Relaxed structures from a DFT study of Nd in place of Al at the 180° domain wall on (11-20) in wurtzite AlN

They can include metastable forms and reference structures, such as a clean host or a free molecule. Learned potentials proposed many of the starting structures, and made any amorphous part.

The defect with the wall at one place (Al119N120Nd), relaxed in r2SCAN+rVV10:
240
Lattice="9.9454 0 0 0 10.7515 0 -0.0003 2.6871 23.3518" pbc="T T T"
N 2.796 2.967 0.812
Al 4.71 2.977 0.819
N 7.768 2.968 0.812
Al 9.682 2.978 0.818
N 0.311 4.738 0.814
Al 2.224 4.728 0.819
N 5.281 4.739 0.815
Al 7.195 4.729 0.819
N 2.796 8.342 0.814
N 7.767 8.344 0.817
Al 4.71 8.353 0.821
Al 9.682 8.354 0.821
N 0.31 10.114 0.804
Al 2.224 10.104 0.814
N 5.281 10.114 0.811
Al 7.194 10.104 0.816
N 2.81 0.275 2.334
Al 4.698 0.272 2.334
N 7.78 0.276 2.336
Al 9.669 0.273 2.32
N 0.322 2.055 2.337
Al 2.212 2.058 2.335
N 5.294 2.056 2.341
Al 7.183 2.059 2.334
N 2.809 5.649 2.341
Al 4.698 5.647 2.338
Al 9.67 5.647 2.334
N 7.781 5.65 2.341
N 0.323 7.429 2.337
Al 2.212 7.433 2.335
N 5.295 7.431 2.342
Al 7.184 7.434 2.337
N 2.805 2.957 3.886
Al 4.701 2.958 3.889
N 7.779 2.959 3.882
Al 9.676 2.959 3.884
N 0.32 4.746 3.881
Al 2.216 4.747 3.889
N 5.292 4.748 3.889
Al 7.188 4.749 3.888
N 2.808 8.332 3.884
Al 4.704 8.333 3.89
N 7.779 8.333 3.886
Al 9.677 8.332 3.88
N 0.322 10.12 3.857
Al 2.219 10.123 3.879
N 5.293 10.123 3.883
Al 7.187 10.123 3.882
N 0.323 2.057 5.428
Al 2.22 2.058 5.435
N 5.293 2.062 5.436
Al 7.189 2.063 5.429
N 2.808 5.643 5.437
Al 4.705 5.644 5.439
N 7.78 5.645 5.435
Al 9.677 5.639 5.428
N 0.324 7.427 5.42
Al 2.22 7.434 5.432
N 5.296 7.435 5.439
Al 7.194 7.437 5.436
N 2.817 11.022 5.42
Al 4.71 11.021 5.433
N 7.778 11.025 5.425
Al 9.675 11.023 5.39
N 0.33 10.125 6.902
Al 9.681 2.946 6.979
N 2.8 2.952 6.99
Al 4.696 2.957 6.984
N 7.784 2.955 6.976
N 0.32 4.73 6.97
Al 2.217 4.742 6.983
N 5.292 4.747 6.99
Al 7.187 4.746 6.98
N 2.812 8.332 6.981
Al 4.709 8.336 6.986
N 7.791 8.337 6.982
Al 9.69 8.334 6.962
Al 2.225 10.125 6.963
N 5.307 10.124 6.983
Al 7.199 10.124 6.975
Al 9.693 11.004 8.447
N 5.297 2.06 8.53
Al 7.179 2.059 8.518
N 2.815 5.637 8.53
Al 9.67 5.64 8.503
Al 4.698 5.654 8.539
N 7.779 5.656 8.523
N 0.334 7.386 8.479
Al 2.221 7.42 8.526
N 5.309 7.437 8.535
Al 7.194 7.441 8.53
N 2.847 11.034 8.498
Al 4.724 11.027 8.534
N 7.797 11.026 8.532
N 0.316 2.06 8.565
Al 2.223 2.059 8.556
N 0.43 9.957 9.784
N 7.698 2.997 10.028
Al 9.616 3.076 10.038
N 0.313 4.801 10.048
Al 9.705 8.28 10.002
Al 2.311 10.066 9.998
N 2.824 2.969 10.08
Al 4.745 2.995 10.059
Al 2.228 4.734 10.069
N 5.272 4.772 10.079
Al 7.176 4.767 10.053
N 2.838 8.298 10.054
Al 4.74 8.339 10.076
N 7.786 8.337 10.07
N 5.317 10.118 10.078
Al 7.214 10.106 10.064
N 2.563 10.985 11.637
Al 2.97 2.041 11.708
N 4.892 2.085 11.71
Al 7.768 2.17 11.719
N 9.645 2.421 11.735
Al 0.405 5.679 11.72
N 2.319 5.651 11.714
Al 5.383 5.67 11.728
N 7.306 5.656 11.712
Al 2.897 7.415 11.712
N 4.813 7.432 11.724
Al 7.876 7.428 11.722
N 9.795 7.464 11.719
Nd 0.207 11.032 11.727
Al 5.376 11.037 11.72
N 7.389 11.042 11.737
N 2.315 2.948 13.235
Al 2.902 4.752 13.245
Al 2.959 10.106 13.24
Al 5.38 2.983 13.278
N 7.251 3.002 13.302
Al 0.415 3.054 13.282
N 4.787 4.762 13.257
Al 7.883 4.775 13.266
N 9.774 4.825 13.296
Al 0.409 8.267 13.335
N 2.31 8.331 13.254
Al 5.385 8.31 13.263
N 7.256 8.293 13.266
N 4.852 10.117 13.277
Al 7.79 10.079 13.364
N 9.63 9.935 13.594
Al 2.884 2.056 14.805
N 4.777 2.068 14.813
Al 7.867 2.07 14.819
N 9.775 2.054 14.8
N 2.321 5.635 14.814
Al 5.381 5.647 14.819
N 7.274 5.646 14.824
Al 2.898 7.432 14.818
N 4.789 7.436 14.821
Al 7.877 7.427 14.831
N 2.307 11.007 14.792
Al 5.37 11.034 14.841
Al 0.427 5.639 14.859
N 9.77 7.387 14.879
Al 0.401 10.992 14.915
N 7.247 11.046 14.867
Al 0.409 2.945 16.374
N 2.304 2.95 16.36
Al 5.384 2.956 16.366
N 7.282 2.958 16.373
Al 2.902 4.741 16.365
N 4.797 4.745 16.366
Al 7.869 4.747 16.369
N 9.768 4.728 16.384
Al 0.406 8.331 16.394
N 2.305 8.331 16.366
Al 5.383 8.335 16.367
N 7.282 8.339 16.37
Al 2.892 10.12 16.366
N 4.784 10.123 16.376
Al 7.872 10.13 16.395
N 9.767 10.122 16.46
N 4.796 2.061 17.915
Al 0.413 5.638 17.926
N 2.311 5.642 17.913
Al 5.386 5.644 17.915
N 7.283 5.646 17.918
Al 2.899 7.434 17.916
N 4.796 7.435 17.916
Al 7.872 7.436 17.922
N 9.768 7.426 17.936
N 2.314 11.022 17.921
Al 5.381 11.02 17.924
N 7.275 11.024 17.937
Al 2.901 12.812 17.914
Al 7.869 12.811 17.923
N 9.768 12.808 17.926
Al 0.419 11.024 17.968
Al 0.415 2.959 19.468
N 2.312 2.957 19.462
Al 5.388 2.958 19.462
N 7.284 2.959 19.469
Al 2.903 4.747 19.462
N 4.799 4.748 19.464
Al 7.874 4.748 19.465
N 9.771 4.746 19.473
Al 0.415 8.331 19.475
N 2.312 8.332 19.465
Al 5.388 8.332 19.464
N 7.284 8.333 19.469
Al 2.904 10.121 19.467
N 4.798 10.122 19.471
Al 7.873 10.123 19.476
N 9.77 10.12 19.498
Al 0.421 5.647 21.02
N 2.31 5.649 21.01
Al 5.393 5.647 21.015
N 7.282 5.65 21.012
Al 2.907 7.433 21.016
N 4.796 7.43 21.012
Al 7.879 7.433 21.019
N 9.768 7.428 21.02
Al 0.422 11.023 21.034
N 2.311 11.025 21.015
Al 5.393 11.023 21.02
N 7.281 11.027 21.02
Al 2.908 12.809 21.014
N 4.796 12.807 21.009
Al 7.879 12.809 21.018
N 9.769 12.806 21.013
Al 0.41 2.978 22.531
N 2.324 2.967 22.535
Al 5.38 2.977 22.532
N 7.294 2.967 22.538
Al 2.896 4.728 22.532
N 4.809 4.739 22.538
Al 7.867 4.728 22.533
N 9.781 4.738 22.54
N 2.323 8.341 22.539
N 7.294 8.342 22.54
Al 0.409 8.352 22.538
Al 5.381 8.352 22.534
Al 2.897 10.102 22.535
N 4.809 10.113 22.541
Al 7.867 10.103 22.539
N 9.781 10.112 22.548

The defect with the wall at one place (Al119N120Nd), relaxed in r2SCAN+rVV10:
240
Lattice="9.9454 0 0 0 10.7515 0 -0.0003 2.6871 23.3518" pbc="T T T"
N 2.806 2.968 0.815
Al 4.719 2.977 0.821
N 7.777 2.967 0.817
Al 9.691 2.978 0.82
N 0.319 4.738 0.816
Al 2.233 4.728 0.822
N 5.291 4.739 0.817
Al 7.204 4.728 0.823
N 2.806 8.343 0.817
N 7.776 8.343 0.82
Al 4.719 8.353 0.822
Al 9.69 8.353 0.822
N 0.318 10.113 0.805
Al 2.233 10.104 0.816
N 5.291 10.114 0.813
Al 7.203 10.104 0.819
N 2.819 0.276 2.335
Al 4.707 0.272 2.335
N 7.789 0.275 2.34
Al 9.678 0.273 2.321
N 0.331 2.056 2.339
Al 2.221 2.059 2.336
N 5.304 2.056 2.344
Al 7.193 2.059 2.339
Al 4.707 5.647 2.34
N 7.79 5.65 2.345
Al 9.679 5.647 2.336
N 2.818 5.65 2.343
N 0.332 7.429 2.338
Al 2.221 7.433 2.337
N 5.304 7.431 2.344
Al 7.192 7.433 2.341
N 2.816 2.959 3.885
Al 4.712 2.958 3.892
N 7.787 2.957 3.891
Al 9.685 2.96 3.885
N 0.329 4.746 3.882
Al 2.226 4.748 3.89
N 5.301 4.749 3.891
Al 7.197 4.748 3.893
N 2.816 8.334 3.887
Al 4.712 8.333 3.892
N 7.787 8.332 3.891
Al 9.685 8.331 3.881
N 0.33 10.12 3.857
Al 2.226 10.124 3.878
N 5.302 10.122 3.884
Al 7.196 10.122 3.887
N 0.332 2.057 5.427
Al 2.231 2.06 5.431
N 5.304 2.061 5.439
Al 7.199 2.061 5.44
N 2.817 5.647 5.437
Al 4.713 5.645 5.44
N 7.789 5.642 5.442
Al 9.687 5.638 5.429
N 0.332 7.427 5.42
Al 2.228 7.436 5.434
N 5.303 7.435 5.44
Al 7.201 7.435 5.44
N 2.825 11.024 5.418
Al 4.719 11.021 5.43
N 7.786 11.023 5.434
Al 9.681 11.024 5.387
N 0.333 10.122 6.895
N 7.795 2.95 6.995
Al 9.691 2.945 6.98
N 2.817 2.958 6.981
Al 4.715 2.956 6.989
N 0.332 4.728 6.971
Al 2.23 4.747 6.986
N 5.303 4.745 6.989
Al 7.197 4.741 6.99
N 2.818 8.339 6.985
Al 4.716 8.335 6.988
N 7.795 8.331 6.989
Al 9.694 8.331 6.961
Al 2.227 10.13 6.96
N 5.316 10.124 6.979
Al 7.207 10.121 6.988
Al 9.698 10.992 8.441
Al 2.232 2.07 8.535
N 5.323 2.069 8.541
Al 7.216 2.056 8.549
N 2.826 5.646 8.531
Al 4.719 5.647 8.536
N 7.779 5.635 8.541
Al 9.673 5.639 8.496
N 0.33 7.387 8.476
Al 2.223 7.427 8.524
N 5.311 7.436 8.534
Al 7.202 7.432 8.537
N 2.852 11.046 8.488
Al 4.729 11.035 8.514
N 0.325 2.054 8.554
N 7.792 11.007 8.562
N 0.469 9.935 9.761
Al 9.69 8.267 10.021
Al 2.309 10.079 9.991
N 7.785 2.949 10.119
N 2.849 3.002 10.053
Al 4.719 2.983 10.077
Al 9.685 3.054 10.072
N 0.325 4.825 10.059
Al 2.216 4.775 10.089
N 5.312 4.763 10.098
Al 7.198 4.752 10.11
N 2.843 8.293 10.089
Al 4.714 8.311 10.092
N 7.789 8.331 10.101
N 5.248 10.117 10.078
Al 7.141 10.106 10.114
Al 7.13 2.041 11.646
N 5.208 2.085 11.644
Al 2.332 2.17 11.636
N 0.455 2.421 11.62
N 2.794 5.657 11.643
Al 4.716 5.67 11.627
N 7.78 5.651 11.641
Al 9.695 5.679 11.635
Al 2.224 7.428 11.633
N 5.287 7.432 11.631
Al 7.203 7.415 11.643
N 0.304 7.464 11.636
N 2.712 11.042 11.618
Al 4.724 11.037 11.634
Nd 9.892 11.033 11.629
N 7.537 10.985 11.718
N 2.402 2.997 13.327
Al 5.355 2.995 13.295
N 7.276 2.969 13.274
Al 0.484 3.076 13.317
Al 7.872 4.734 13.286
Al 2.924 4.768 13.301
N 4.828 4.772 13.276
N 9.787 4.801 13.307
N 2.314 8.337 13.285
Al 5.36 8.339 13.279
N 7.261 8.298 13.301
Al 2.886 10.106 13.291
N 4.783 10.118 13.277
Al 0.395 8.28 13.353
Al 7.788 10.065 13.357
N 9.669 9.957 13.572
Al 2.921 2.059 14.837
N 4.803 2.06 14.825
Al 7.877 2.059 14.798
N 9.784 2.06 14.789
N 7.285 5.637 14.825
N 2.32 5.656 14.832
Al 5.402 5.654 14.816
Al 2.905 7.441 14.825
N 4.791 7.437 14.82
Al 7.879 7.419 14.829
N 2.303 11.025 14.823
Al 5.375 11.026 14.821
Al 0.429 5.64 14.852
N 9.766 7.386 14.877
Al 0.407 11.004 14.908
N 7.253 11.034 14.857
Al 0.419 2.946 16.375
N 2.316 2.955 16.379
Al 5.404 2.956 16.371
N 7.3 2.951 16.364
Al 2.913 4.746 16.375
N 4.808 4.747 16.365
Al 7.883 4.742 16.372
N 9.78 4.73 16.385
Al 0.41 8.334 16.394
N 2.309 8.337 16.374
Al 5.391 8.335 16.369
N 7.288 8.332 16.374
Al 2.901 10.123 16.38
N 4.793 10.124 16.372
Al 7.875 10.125 16.392
N 9.77 10.125 16.453
Al 2.911 2.062 17.925
N 4.807 2.061 17.918
Al 0.423 5.639 17.927
N 2.321 5.645 17.92
Al 5.395 5.644 17.916
N 7.292 5.643 17.919
Al 2.906 7.437 17.92
N 4.804 7.435 17.917
Al 7.88 7.434 17.924
N 9.776 7.427 17.937
N 2.322 11.025 17.93
Al 5.39 11.02 17.922
N 7.283 11.022 17.935
Al 7.88 12.809 17.919
N 9.777 12.808 17.926
Al 0.425 11.022 17.965
Al 0.424 2.959 19.469
N 2.321 2.959 19.471
Al 5.399 2.958 19.465
N 7.295 2.957 19.468
Al 2.912 4.748 19.467
N 4.808 4.748 19.467
Al 7.884 4.747 19.466
N 9.78 4.746 19.474
Al 0.423 8.331 19.477
N 2.321 8.333 19.471
Al 5.396 8.332 19.466
N 7.292 8.331 19.472
Al 2.913 10.122 19.473
N 4.807 10.122 19.471
Al 7.881 10.122 19.476
N 9.778 10.12 19.497
Al 0.43 5.647 21.022
Al 5.403 5.647 21.017
N 7.291 5.649 21.014
N 2.319 5.65 21.014
Al 2.916 7.433 21.02
N 4.805 7.43 21.014
Al 7.888 7.432 21.021
N 9.777 7.428 21.021
Al 0.43 11.023 21.034
N 2.32 11.026 21.019
Al 5.402 11.022 21.021
N 7.29 11.026 21.021
Al 2.917 12.81 21.019
N 4.806 12.807 21.012
Al 7.888 12.809 21.018
N 9.778 12.806 21.014
Al 0.419 2.978 22.532
N 2.333 2.968 22.539
Al 5.39 2.977 22.534
N 7.304 2.966 22.54
Al 2.905 4.729 22.535
N 4.819 4.739 22.541
Al 7.876 4.728 22.536
N 9.79 4.738 22.542
N 2.332 8.342 22.542
N 7.304 8.341 22.543
Al 0.418 8.352 22.539
Al 5.39 8.352 22.537
Al 2.906 10.103 22.539
N 4.819 10.113 22.543
Al 7.875 10.103 22.54
N 9.789 10.112 22.549

The defect with the wall at one place (Al119N120Nd), relaxed in r2SCAN+rVV10:
240
Lattice="9.9454 0 0 0 10.7515 0 -0.0003 2.6871 23.3518" pbc="T T T"
N 2.806 2.967 0.816
Al 4.72 2.978 0.823
N 7.777 2.966 0.816
Al 9.691 2.979 0.82
N 0.319 4.739 0.816
Al 2.233 4.728 0.822
N 5.291 4.74 0.818
Al 7.205 4.728 0.822
N 2.806 8.343 0.819
N 7.776 8.342 0.818
Al 4.72 8.354 0.825
Al 9.691 8.354 0.822
N 0.318 10.114 0.807
Al 2.232 10.104 0.818
N 5.291 10.116 0.814
Al 7.204 10.104 0.819
N 2.816 0.276 2.338
Al 4.705 0.273 2.337
N 7.787 0.275 2.341
Al 9.676 0.273 2.325
N 0.328 2.056 2.341
Al 2.219 2.059 2.338
N 5.301 2.057 2.346
Al 7.191 2.059 2.34
Al 4.705 5.648 2.341
N 7.788 5.649 2.345
Al 9.677 5.647 2.337
N 2.816 5.65 2.345
N 0.329 7.43 2.34
Al 2.219 7.434 2.339
N 5.302 7.431 2.346
Al 7.191 7.433 2.34
N 2.811 2.958 3.889
Al 4.707 2.958 3.894
N 7.783 2.958 3.892
Al 9.68 2.959 3.888
N 0.325 4.747 3.885
Al 2.221 4.748 3.892
N 5.297 4.749 3.892
Al 7.193 4.748 3.893
N 2.811 8.333 3.889
Al 4.707 8.333 3.894
N 7.783 8.332 3.891
Al 9.68 8.332 3.884
N 0.325 10.121 3.864
Al 2.221 10.124 3.884
N 5.297 10.123 3.886
Al 7.191 10.123 3.887
N 0.324 2.058 5.433
Al 2.222 2.059 5.436
N 5.296 2.061 5.442
Al 7.192 2.061 5.441
N 2.81 5.646 5.44
Al 4.707 5.644 5.441
N 7.783 5.643 5.442
Al 9.681 5.639 5.432
N 0.325 7.428 5.424
Al 2.221 7.436 5.437
N 5.296 7.435 5.442
Al 7.193 7.435 5.439
N 2.814 11.023 5.426
Al 4.709 11.021 5.433
N 7.779 11.023 5.433
Al 9.675 11.024 5.398
N 0.321 10.123 6.914
Al 9.679 2.948 6.985
N 2.808 2.955 6.987
Al 4.706 2.955 6.992
N 7.784 2.952 6.996
N 0.324 4.732 6.975
Al 2.222 4.745 6.987
N 5.296 4.745 6.99
Al 7.19 4.743 6.99
N 2.809 8.337 6.989
Al 4.706 8.335 6.991
N 7.784 8.333 6.988
Al 9.683 8.332 6.966
Al 2.215 10.127 6.971
N 5.301 10.124 6.982
Al 7.195 10.123 6.983
Al 2.216 2.066 8.541
N 5.306 2.064 8.546
N 2.817 5.644 8.533
Al 4.71 5.645 8.539
N 7.775 5.64 8.539
Al 9.67 5.641 8.506
N 0.321 7.397 8.487
Al 2.215 7.427 8.53
N 5.301 7.434 8.537
Al 7.194 7.434 8.537
N 2.822 11.039 8.505
Al 4.697 11.031 8.517
Al 9.687 10.996 8.462
N 0.31 2.058 8.557
Al 7.202 2.059 8.553
N 7.777 11.01 8.553
N 0.437 9.972 9.825
Al 9.687 8.279 10.028
Al 2.282 10.088 10.035
N 2.822 2.982 10.067
Al 4.697 2.98 10.076
N 7.777 2.952 10.118
Al 9.687 3.043 10.083
N 0.32 4.819 10.069
Al 2.216 4.766 10.087
N 5.3 4.764 10.099
Al 7.193 4.756 10.1
N 2.821 8.288 10.095
Al 4.696 8.302 10.092
N 7.778 8.339 10.095
N 5.202 10.11 10.073
Al 7.087 10.106 10.07
Al 2.284 2.144 11.665
N 5.206 2.098 11.658
Al 7.083 2.088 11.665
N 0.446 2.391 11.66
N 2.806 5.644 11.655
Al 4.702 5.649 11.658
N 7.79 5.65 11.654
Al 9.68 5.666 11.655
Al 2.211 7.433 11.658
N 5.312 7.434 11.653
Al 7.201 7.437 11.659
N 0.314 7.461 11.651
N 2.731 11.026 11.662
Al 4.689 11.026 11.662
N 7.426 11.013 11.661
Nd 9.704 11.021 11.685
N 2.817 3.004 13.234
Al 4.708 3.011 13.21
N 7.773 2.958 13.186
Al 9.698 3.069 13.217
Al 7.208 4.738 13.189
N 0.302 4.824 13.228
Al 2.219 4.756 13.201
N 5.297 4.762 13.191
N 2.824 8.287 13.195
Al 4.709 8.314 13.193
N 7.767 8.343 13.204
N 5.166 10.108 13.241
Al 7.069 10.07 13.213
Al 9.702 8.279 13.258
Al 2.318 10.069 13.275
N 0.453 9.931 13.481
Al 7.874 2.019 14.822
N 9.802 2.036 14.812
N 4.84 2.077 14.836
N 7.302 5.64 14.836
Al 5.394 5.659 14.843
N 4.832 7.424 14.846
N 7.271 11.013 14.827
Al 2.929 2.073 14.857
Al 0.423 5.67 14.879
N 2.338 5.655 14.853
Al 2.915 7.41 14.851
Al 7.855 7.407 14.854
N 9.755 7.392 14.89
Al 0.492 11.027 14.937
Al 5.345 11.049 14.865
N 2.408 11.06 14.883
N 7.311 2.95 16.359
Al 0.433 2.95 16.362
N 2.323 2.967 16.38
Al 5.421 2.962 16.367
Al 2.924 4.747 16.373
N 4.814 4.743 16.371
Al 7.895 4.739 16.361
N 9.783 4.729 16.381
Al 0.427 8.342 16.371
N 2.323 8.343 16.368
Al 5.408 8.335 16.373
N 7.294 8.338 16.376
Al 2.937 10.123 16.399
N 4.817 10.117 16.397
Al 7.887 10.125 16.363
N 9.778 10.127 16.425
Al 2.92 2.062 17.925
N 4.818 2.062 17.916
Al 0.431 5.643 17.924
N 2.328 5.647 17.921
Al 5.405 5.646 17.919
N 7.303 5.643 17.913
Al 2.914 7.438 17.922
N 4.812 7.435 17.921
Al 7.894 7.435 17.921
N 9.79 7.434 17.925
N 2.329 11.024 17.939
Al 5.411 11.023 17.934
N 7.303 11.022 17.921
Al 7.895 12.81 17.917
N 9.791 12.811 17.92
Al 0.431 11.022 17.955
Al 0.433 2.96 19.465
N 2.33 2.96 19.47
Al 5.406 2.958 19.464
N 7.303 2.957 19.464
Al 2.919 4.75 19.467
N 4.816 4.749 19.467
Al 7.891 4.748 19.463
N 9.787 4.748 19.471
Al 0.431 8.332 19.471
N 2.329 8.335 19.47
Al 5.404 8.332 19.467
N 7.301 8.331 19.468
Al 2.92 10.124 19.478
N 4.816 10.123 19.476
Al 7.89 10.122 19.468
N 9.786 10.121 19.489
Al 0.435 5.648 21.02
Al 5.408 5.648 21.018
N 7.297 5.649 21.012
N 2.324 5.651 21.014
Al 2.921 7.434 21.02
N 4.81 7.431 21.015
Al 7.894 7.433 21.019
N 9.783 7.43 21.017
Al 0.435 11.024 21.03
N 2.325 11.027 21.022
Al 5.409 11.024 21.024
N 7.296 11.026 21.016
Al 2.922 12.811 21.02
N 4.811 12.808 21.012
Al 7.894 12.809 21.016
N 9.784 12.808 21.012
Al 0.421 2.979 22.532
N 2.336 2.968 22.54
Al 5.393 2.978 22.535
N 7.307 2.966 22.539
Al 2.908 4.729 22.536
N 4.822 4.74 22.541
Al 7.879 4.728 22.535
N 9.793 4.739 22.541
N 2.335 8.342 22.543
N 7.307 8.341 22.542
Al 0.42 8.353 22.538
Al 5.393 8.353 22.538
Al 2.908 10.103 22.541
N 4.822 10.115 22.545
Al 7.879 10.103 22.538
N 9.792 10.113 22.547

The defect with the wall at one place (Al119N120Nd), relaxed in r2SCAN+rVV10:
240
Lattice="9.9454 0 0 0 10.7515 0 -0.0003 2.6871 23.3518" pbc="T T T"
N 2.804 2.967 0.815
Al 4.718 2.978 0.821
N 7.776 2.967 0.816
Al 9.69 2.979 0.82
N 0.318 4.739 0.816
Al 2.232 4.729 0.822
N 5.29 4.74 0.817
Al 7.203 4.729 0.822
N 2.804 8.343 0.818
N 7.775 8.343 0.818
Al 4.718 8.354 0.823
Al 9.689 8.354 0.822
N 0.317 10.115 0.807
Al 2.232 10.104 0.817
N 5.289 10.116 0.813
Al 7.202 10.104 0.819
N 2.816 0.276 2.337
Al 4.704 0.273 2.336
N 7.786 0.275 2.341
Al 9.676 0.273 2.324
N 0.328 2.057 2.341
Al 2.218 2.059 2.337
N 5.301 2.057 2.345
Al 7.19 2.059 2.34
Al 4.704 5.648 2.341
N 7.787 5.65 2.345
Al 9.677 5.648 2.337
N 2.815 5.65 2.344
N 0.329 7.43 2.34
Al 2.218 7.434 2.339
N 5.301 7.432 2.346
Al 7.19 7.434 2.341
N 2.811 2.959 3.888
Al 4.707 2.959 3.893
N 7.783 2.958 3.892
Al 9.68 2.96 3.888
N 0.325 4.748 3.885
Al 2.222 4.749 3.892
N 5.297 4.749 3.892
Al 7.194 4.749 3.894
N 2.811 8.333 3.889
Al 4.708 8.333 3.894
N 7.783 8.333 3.891
Al 9.681 8.332 3.884
N 0.325 10.122 3.864
Al 2.222 10.124 3.883
N 5.297 10.123 3.885
Al 7.192 10.123 3.888
N 0.325 2.059 5.433
Al 2.224 2.06 5.435
N 5.297 2.062 5.441
Al 7.193 2.063 5.441
N 2.812 5.646 5.44
Al 4.708 5.645 5.442
N 7.784 5.644 5.443
Al 9.682 5.64 5.433
N 0.326 7.429 5.425
Al 2.223 7.437 5.438
N 5.297 7.436 5.443
Al 7.195 7.436 5.441
N 2.816 11.023 5.426
Al 4.711 11.021 5.433
N 7.78 11.024 5.433
Al 9.676 11.024 5.397
N 0.323 10.123 6.913
Al 9.681 2.949 6.985
N 2.81 2.956 6.986
Al 4.708 2.956 6.992
N 7.786 2.953 6.996
N 0.326 4.733 6.977
Al 2.225 4.746 6.988
N 5.298 4.746 6.991
Al 7.192 4.745 6.991
N 2.811 8.338 6.99
Al 4.709 8.335 6.992
N 7.787 8.334 6.989
Al 9.685 8.333 6.967
Al 2.218 10.128 6.971
N 5.304 10.125 6.981
Al 7.198 10.124 6.984
Al 2.219 2.067 8.54
N 5.309 2.066 8.546
N 2.82 5.644 8.534
Al 4.713 5.646 8.54
N 7.778 5.642 8.541
Al 9.673 5.642 8.508
N 0.325 7.397 8.489
Al 2.219 7.427 8.532
N 5.305 7.435 8.539
Al 7.197 7.436 8.539
N 2.826 11.041 8.504
Al 4.701 11.033 8.516
Al 9.69 10.998 8.459
N 0.313 2.059 8.556
Al 7.205 2.061 8.553
N 7.781 11.012 8.554
N 0.446 9.97 9.818
Al 9.693 8.277 10.033
Al 2.291 10.089 10.034
N 2.825 2.984 10.065
Al 4.7 2.981 10.079
N 7.781 2.958 10.116
Al 9.691 3.044 10.085
N 0.323 4.822 10.073
Al 2.22 4.768 10.091
N 5.304 4.764 10.101
Al 7.199 4.761 10.105
N 2.826 8.287 10.098
Al 4.701 8.301 10.097
N 7.783 8.344 10.098
N 5.206 10.109 10.071
Al 7.09 10.11 10.075
Al 2.29 2.142 11.658
N 5.205 2.102 11.659
Al 7.089 2.096 11.658
N 0.444 2.385 11.66
N 2.807 5.64 11.66
Al 4.709 5.646 11.658
N 7.791 5.651 11.662
Al 9.689 5.668 11.66
Al 2.22 7.437 11.661
N 5.31 7.438 11.661
Al 7.207 7.445 11.66
N 0.315 7.475 11.664
N 2.733 11.019 11.663
Al 4.706 11.021 11.66
N 7.429 11.019 11.662
Nd 9.712 11.008 11.673
Al 4.699 2.982 13.243
N 7.788 2.959 13.201
Al 9.689 3.045 13.237
N 0.328 4.815 13.245
Al 2.217 4.767 13.231
N 5.308 4.758 13.215
Al 7.195 4.755 13.219
N 2.83 8.29 13.225
Al 4.699 8.302 13.228
N 7.788 8.346 13.224
N 5.212 10.104 13.249
N 2.829 2.989 13.252
Al 9.69 8.279 13.3
Al 2.292 10.086 13.299
Al 7.089 10.107 13.255
N 0.46 9.96 13.526
Al 7.224 2.037 14.741
N 0.306 2.053 14.742
N 5.313 2.056 14.746
N 7.782 11.014 14.749
Al 2.229 2.052 14.751
N 7.767 5.644 14.761
N 2.816 5.653 14.762
Al 4.725 5.663 14.752
Al 9.679 5.655 14.786
N 0.313 7.383 14.815
Al 2.225 7.407 14.765
N 5.298 7.423 14.759
Al 7.206 7.411 14.755
Al 9.712 11.019 14.846
N 2.83 11.06 14.793
Al 4.716 11.056 14.777
Al 0.413 2.97 16.398
N 2.324 2.967 16.39
Al 5.402 2.971 16.388
N 7.315 2.954 16.384
Al 2.909 4.725 16.391
N 4.827 4.732 16.385
Al 7.867 4.721 16.399
N 9.778 4.724 16.404
Al 5.391 8.348 16.394
N 7.305 8.334 16.39
Al 0.418 8.359 16.411
N 2.334 8.353 16.39
Al 2.914 10.112 16.41
N 4.831 10.114 16.4
Al 7.859 10.099 16.41
N 9.763 10.112 16.465
Al 2.916 2.061 17.913
Al 0.431 5.643 17.916
N 2.322 5.649 17.914
Al 5.402 5.644 17.913
N 7.291 5.647 17.92
Al 2.915 7.436 17.913
N 4.806 7.429 17.917
Al 7.893 7.43 17.917
N 9.782 7.426 17.93
N 2.322 11.027 17.932
Al 5.402 11.023 17.925
N 7.286 11.026 17.93
N 4.807 12.809 17.913
Al 7.891 12.806 17.918
N 9.78 12.804 17.926
Al 0.432 11.023 17.952
Al 0.43 2.96 19.468
N 2.326 2.958 19.465
Al 5.401 2.958 19.463
N 7.297 2.956 19.465
Al 2.915 4.748 19.464
N 4.811 4.748 19.465
Al 7.888 4.746 19.467
N 9.785 4.748 19.469
Al 0.428 8.331 19.474
N 2.325 8.332 19.467
Al 5.401 8.332 19.465
N 7.298 8.331 19.466
Al 2.916 10.122 19.474
N 4.811 10.122 19.472
Al 7.887 10.121 19.473
N 9.783 10.121 19.491
Al 0.431 5.647 21.018
N 2.321 5.65 21.011
Al 5.404 5.646 21.016
N 7.293 5.649 21.012
Al 2.918 7.433 21.018
N 4.808 7.43 21.013
Al 7.89 7.433 21.018
N 9.779 7.429 21.018
Al 0.432 11.023 21.03
N 2.321 11.027 21.019
Al 5.404 11.022 21.021
N 7.293 11.025 21.017
Al 2.918 12.81 21.016
N 4.808 12.807 21.01
Al 7.89 12.809 21.017
N 9.78 12.807 21.013
Al 0.419 2.979 22.532
N 2.333 2.967 22.538
Al 5.39 2.977 22.533
N 7.304 2.966 22.539
Al 2.905 4.729 22.534
N 4.819 4.739 22.54
Al 7.877 4.728 22.536
N 9.791 4.739 22.541
N 2.333 8.342 22.541
N 7.304 8.341 22.542
Al 0.418 8.352 22.538
Al 5.391 8.352 22.536
Al 2.906 10.103 22.539
N 4.819 10.114 22.544
Al 7.876 10.103 22.539
N 9.79 10.113 22.548
